Relaxed surfaces of CdHg3Te4 (P-43m)

Miller indices refer to the conventional cell with roughly a = 6.5 Å. A slab's termination, or an adsorbate's site, needn't be the most stable one. Unless it was free, the lattice is the bulk crystal's, which may come from another functional.

A (100) slab with H added as an adsorbate (2 Cd, 1 H, 6 Hg and 8 Te atoms), relaxed in RPBE with the first 11 atoms held:
17
Lattice="6.7475 0 0 0 6.7475 0 0 0 27.875" pbc="T T F"
Hg 3.374 0 7.297
Te 5.265 1.874 7.546
Te 1.483 4.873 7.546
Cd 0 0 9.294
Hg 3.374 3.374 9.287
Te 1.701 1.664 10.995
Te 5.047 5.083 10.995
Hg 0 3.374 12.638
Hg 3.374 0 12.737
Te 5.083 1.701 14.38
Te 1.664 5.047 14.38
Cd 0 0 16.066
Hg 3.374 3.374 16.067
H 3.374 0 17.714
Te 1.982 1.383 17.76
Te 4.765 5.365 17.76
Hg 0 3.374 18.675

A (100) slab with H added as an adsorbate (2 Cd, 1 H, 6 Hg and 8 Te atoms), relaxed in RPBE with the first 11 atoms held:
17
Lattice="6.7475 0 0 0 6.7475 0 0 0 27.875" pbc="T T F"
Hg 3.374 0 7.297
Te 5.265 1.874 7.546
Te 1.483 4.873 7.546
Cd 0 0 9.294
Hg 3.374 3.374 9.287
Te 1.701 1.664 10.995
Te 5.047 5.083 10.995
Hg 0 3.374 12.638
Hg 3.374 0 12.737
Te 5.083 1.701 14.38
Te 1.664 5.047 14.38
Hg 3.877 3.861 15.793
Cd 6.717 6.678 16.164
H 2.838 1.791 17.175
Te 4.775 5.389 17.977
Te 1.96 0.798 18.206
Hg 0.102 3.237 18.391

A (100) slab with H added as an adsorbate (2 Cd, 1 H, 6 Hg and 8 Te atoms), relaxed in RPBE with the first 11 atoms held:
17
Lattice="6.7475 0 0 0 6.7475 0 0 0 27.875" pbc="T T F"
Hg 3.374 0 7.297
Te 5.265 1.874 7.546
Te 1.483 4.873 7.546
Cd 0 0 9.294
Hg 3.374 3.374 9.287
Te 1.701 1.664 10.995
Te 5.047 5.083 10.995
Hg 0 3.374 12.638
Hg 3.374 0 12.737
Te 5.083 1.701 14.38
Te 1.664 5.047 14.38
Hg 3.407 3.409 16.09
Cd 6.723 6.727 16.077
Te 2.173 1.198 17.676
Te 4.61 5.529 17.764
H 1.084 2.294 18.683
Hg 6.494 3.677 18.8

A (100) slab (2 Cd, 6 Hg and 8 Te atoms), relaxed in RPBE with the first 11 atoms held:
16
Lattice="6.7475 0 0 0 6.7475 0 0 0 27.875" pbc="T T F"
Hg 3.374 0 7.297
Te 5.265 1.874 7.546
Te 1.483 4.873 7.546
Cd 0 0 9.294
Hg 3.374 3.374 9.287
Te 1.701 1.664 10.995
Te 5.047 5.083 10.995
Hg 0 3.374 12.638
Hg 3.374 0 12.737
Te 5.083 1.701 14.38
Te 1.664 5.047 14.38
Cd 0 0 16.067
Hg 3.374 3.374 16.08
Te 1.871 1.481 17.813
Te 4.877 5.266 17.813
Hg 0 3.374 18.063
